Relaxed surfaces of SrNi10P6 (Pnma)

Miller indices refer to the conventional cell with roughly a = 16.0 Å, b = 6.5 Å, c = 8.7 Å. A slab's termination, or an adsorbate's site, needn't be the most stable one. Unless it was free, the lattice is the bulk crystal's, which may come from another functional.

A (100) slab with H added as an adsorbate (1 H, 40 Ni, 24 P and 4 Sr atoms), relaxed in r2SCAN with the first 35 atoms held:
69
Lattice="6.4009 0 0 0 8.6629 0 0 0 31.3463" pbc="T T F"
Sr 1.6 4.177 6.819
Ni 4.801 5.497 7.213
Ni 1.6 7.718 7.265
P 1.6 1.198 7.864
P 4.801 3.467 7.871
P 3.256 6.656 8.084
P 6.346 6.656 8.084
Ni 3.235 2.311 8.983
Ni 6.367 2.311 8.983
Ni 0.318 8.553 9.213
Ni 2.882 8.553 9.213
Ni 3.519 4.75 9.324
Ni 6.083 4.75 9.324
Ni 1.6 6.306 9.581
P 4.801 0.725 9.732
P 1.6 3.794 9.819
Ni 4.801 6.993 9.752
Ni 1.6 1.719 10.952
P 1.6 7.979 11.072
Ni 4.801 2.404 11.236
P 4.801 4.857 11.166
Ni 3.519 0.153 11.642
Ni 6.082 0.153 11.642
Ni 0.326 3.955 11.699
Ni 2.875 3.955 11.699
Ni 0.02 6.386 11.773
Ni 3.181 6.386 11.773
P 0.057 2.027 12.73
P 3.143 2.027 12.73
P 4.801 7.431 12.919
P 1.6 5.337 13.009
Ni 4.801 0.93 13.685
Ni 1.6 3.184 13.767
Sr 4.801 4.169 14.444
Sr 1.6 8.5 14.403
Ni 4.798 7.506 15.091
Ni 1.599 5.249 15.155
P 4.798 1.005 15.823
P 1.603 3.116 15.932
P 3.202 6.384 16.125
P 6.399 6.386 16.129
Ni 6.336 2.092 17.038
Ni 3.266 2.09 17.054
Ni 3.5 8.321 17.119
Ni 6.097 8.322 17.138
Ni 0.336 4.506 17.242
Ni 2.864 4.509 17.239
P 1.592 0.603 17.666
Ni 4.802 6.075 17.732
P 4.802 3.669 17.803
Ni 1.599 6.778 17.784
P 4.807 8.074 19.005
Ni 1.586 2.497 19.111
P 1.593 4.973 19.148
Ni 4.819 1.844 19.218
Ni 2.869 0.271 19.495
Ni 0.34 0.263 19.565
Ni 3.485 4.067 19.661
Ni 6.113 4.061 19.678
Ni 3.351 6.504 19.845
Ni 6.251 6.498 19.866
P 3.124 2.138 20.736
P 0.069 2.124 20.808
P 1.608 7.511 20.793
P 4.793 5.312 21.076
Ni 4.784 3.164 21.561
Ni 1.638 0.818 21.667
Sr 4.64 8.405 22.098
H 2.163 0.522 23.061

A (100) slab with H added as an adsorbate (1 H, 40 Ni, 24 P and 4 Sr atoms), relaxed in r2SCAN with the first 35 atoms held:
69
Lattice="6.4009 0 0 0 8.6629 0 0 0 31.3463" pbc="T T F"
Sr 1.6 4.177 6.819
Ni 4.801 5.497 7.213
Ni 1.6 7.718 7.265
P 1.6 1.198 7.864
P 4.801 3.467 7.871
P 3.256 6.656 8.084
P 6.346 6.656 8.084
Ni 3.235 2.311 8.983
Ni 6.367 2.311 8.983
Ni 0.318 8.553 9.213
Ni 2.882 8.553 9.213
Ni 3.519 4.75 9.324
Ni 6.083 4.75 9.324
Ni 1.6 6.306 9.581
P 4.801 0.725 9.732
P 1.6 3.794 9.819
Ni 4.801 6.993 9.752
Ni 1.6 1.719 10.952
P 1.6 7.979 11.072
Ni 4.801 2.404 11.236
P 4.801 4.857 11.166
Ni 3.519 0.153 11.642
Ni 6.082 0.153 11.642
Ni 0.326 3.955 11.699
Ni 2.875 3.955 11.699
Ni 0.02 6.386 11.773
Ni 3.181 6.386 11.773
P 0.057 2.027 12.73
P 3.143 2.027 12.73
P 4.801 7.431 12.919
P 1.6 5.337 13.009
Ni 4.801 0.93 13.685
Ni 1.6 3.184 13.767
Sr 4.801 4.169 14.444
Sr 1.6 8.5 14.403
Ni 4.801 7.504 15.086
Ni 1.6 5.253 15.16
P 4.801 0.991 15.836
P 1.6 3.104 15.914
P 3.228 6.368 16.133
P 6.373 6.368 16.133
Ni 3.219 2.049 17.047
Ni 6.382 2.049 17.047
Ni 0.315 4.477 17.203
Ni 2.886 4.477 17.203
Ni 3.522 8.288 17.152
Ni 6.079 8.288 17.152
P 1.6 0.502 17.711
P 4.801 3.586 17.749
Ni 1.6 6.719 17.735
Ni 4.801 6.037 17.858
P 4.801 7.949 19.044
Ni 1.6 2.446 19.135
P 1.6 4.871 19.113
Ni 4.801 1.757 19.17
Ni 0.319 0.184 19.568
Ni 2.882 0.184 19.568
Ni 3.528 4.019 19.589
Ni 6.073 4.019 19.589
Ni 0.144 6.408 19.965
Ni 3.056 6.408 19.965
P 0.013 2.122 20.728
P 3.187 2.122 20.728
P 4.801 5.356 20.967
P 1.6 7.638 21.076
Ni 1.6 1.039 21.618
Ni 4.801 3.214 21.589
Sr 4.801 8.351 22.039
H 4.801 4.622 22.42

A (100) slab (40 Ni, 24 P and 4 Sr atoms), relaxed in r2SCAN with the first 35 atoms held:
68
Lattice="6.4009 0 0 0 8.6629 0 0 0 31.3463" pbc="T T F"
Sr 1.6 4.177 6.819
Ni 4.801 5.497 7.213
Ni 1.6 7.718 7.265
P 1.6 1.198 7.864
P 4.801 3.467 7.871
P 3.256 6.656 8.084
P 6.346 6.656 8.084
Ni 3.235 2.311 8.983
Ni 6.367 2.311 8.983
Ni 0.318 8.553 9.213
Ni 2.882 8.553 9.213
Ni 3.519 4.75 9.324
Ni 6.083 4.75 9.324
Ni 1.6 6.306 9.581
P 4.801 0.725 9.732
P 1.6 3.794 9.819
Ni 4.801 6.993 9.752
Ni 1.6 1.719 10.952
P 1.6 7.979 11.072
Ni 4.801 2.404 11.236
P 4.801 4.857 11.166
Ni 3.519 0.153 11.642
Ni 6.082 0.153 11.642
Ni 0.326 3.955 11.699
Ni 2.875 3.955 11.699
Ni 0.02 6.386 11.773
Ni 3.181 6.386 11.773
P 0.057 2.027 12.73
P 3.143 2.027 12.73
P 4.801 7.431 12.919
P 1.6 5.337 13.009
Ni 4.801 0.93 13.685
Ni 1.6 3.184 13.767
Sr 4.801 4.169 14.444
Sr 1.6 8.5 14.403
Ni 4.802 7.514 15.08
Ni 1.602 5.262 15.162
P 4.803 1.006 15.836
P 1.602 3.099 15.929
P 3.259 6.361 16.118
P 6.346 6.36 16.117
Ni 3.227 2.058 17.075
Ni 6.378 2.058 17.075
Ni 3.529 8.291 17.147
Ni 6.076 8.29 17.147
Ni 0.321 4.486 17.205
Ni 2.883 4.486 17.206
Ni 1.602 6.739 17.612
P 1.602 0.53 17.679
P 4.802 3.653 17.778
Ni 4.803 6.053 17.9
P 4.803 8.13 19.028
Ni 1.603 2.666 19.091
P 1.602 5.058 19.113
Ni 4.803 1.974 19.268
Ni 0.323 0.419 19.523
Ni 2.882 0.419 19.522
Ni 3.521 4.225 19.635
Ni 6.084 4.225 19.635
Ni 0.037 6.644 19.867
Ni 3.169 6.644 19.866
P 0.059 2.328 20.762
P 3.146 2.328 20.762
P 4.803 5.531 20.986
P 1.603 7.803 20.976
Ni 1.603 1.169 21.634
Ni 4.803 3.386 21.584
Sr 4.803 8.511 22.028
